Relaxed crystal structures

NdPS (Pnma), relaxed in r2SCAN:
{"group": "Pnma", "cell": {"a": 5.585, "b": 5.517, "c": 17.201}, "sites": [["Nd", "4c", 0.0164, 0.25, 0.148], ["Nd", "4c", 0.4829, 0.25, 0.8626], ["P", "8d", 0.1949, 0.5451, 0.9972], ["S", "4c", 0.0124, 0.25, 0.3175], ["S", "4c", 0.4842, 0.25, 0.6894]]}

SiP2 (Pnma), relaxed in r2SCAN:
{"group": "Pnma", "cell": {"a": 10.3, "b": 3.441, "c": 14.553}, "sites": [["Si", "4c", 0.6246, 0.25, 0.3399], ["Si", "4c", 0.8413, 0.75, 0.2315], ["P", "4c", 0.7092, 0.25, 0.1967], ["P", "4c", 0.791, 0.25, 0.4424], ["P", "4c", 0.9067, 0.75, 0.3845], ["P", "4c", 0.4966, 0.75, 0.3782]]}

YP5 (P21/m), relaxed in r2SCAN:
{"group": "P2_1/m", "cell": {"a": 4.97, "b": 9.419, "c": 5.366, "beta": 102.25}, "sites": [["Y", "2e", -0.0031, 0.25, 0.6524], ["P", "4f", 0.3846, 0.0919, 0.0455], ["P", "4f", 0.288, 0.0287, 0.4035], ["P", "2e", 0.7188, 0.25, 0.1062]]}

AlPS (Pnma), relaxed in r2SCAN:
{"group": "Pnma", "cell": {"a": 10.584, "b": 3.477, "c": 14.604}, "sites": [["Al", "4c", 0.6248, 0.25, 0.3513], ["Al", "4c", 0.8354, 0.75, 0.2402], ["S", "4c", 0.7042, 0.25, 0.2041], ["P", "4c", 0.7915, 0.25, 0.455], ["P", "4c", 0.9024, 0.75, 0.3952], ["S", "4c", 0.4885, 0.75, 0.3718]]}

SiP2 (Pa-3), relaxed in r2SCAN:
{"group": "Pa-3", "cell": {"a": 5.725}, "sites": [["Si", "4a", 0, 0, 0], ["P", "8c", 0.3914, 0.3914, 0.3914]]}

GeP2 (Pnma), relaxed in r2SCAN:
{"group": "Pnma", "cell": {"a": 10.505, "b": 3.501, "c": 14.795}, "sites": [["Ge", "4c", 0.6186, 0.25, 0.3437], ["Ge", "4c", 0.8362, 0.75, 0.229], ["P", "4c", 0.6987, 0.25, 0.1964], ["P", "4c", 0.7948, 0.25, 0.4422], ["P", "4c", 0.9059, 0.75, 0.3843], ["P", "4c", 0.4884, 0.75, 0.3861]]}
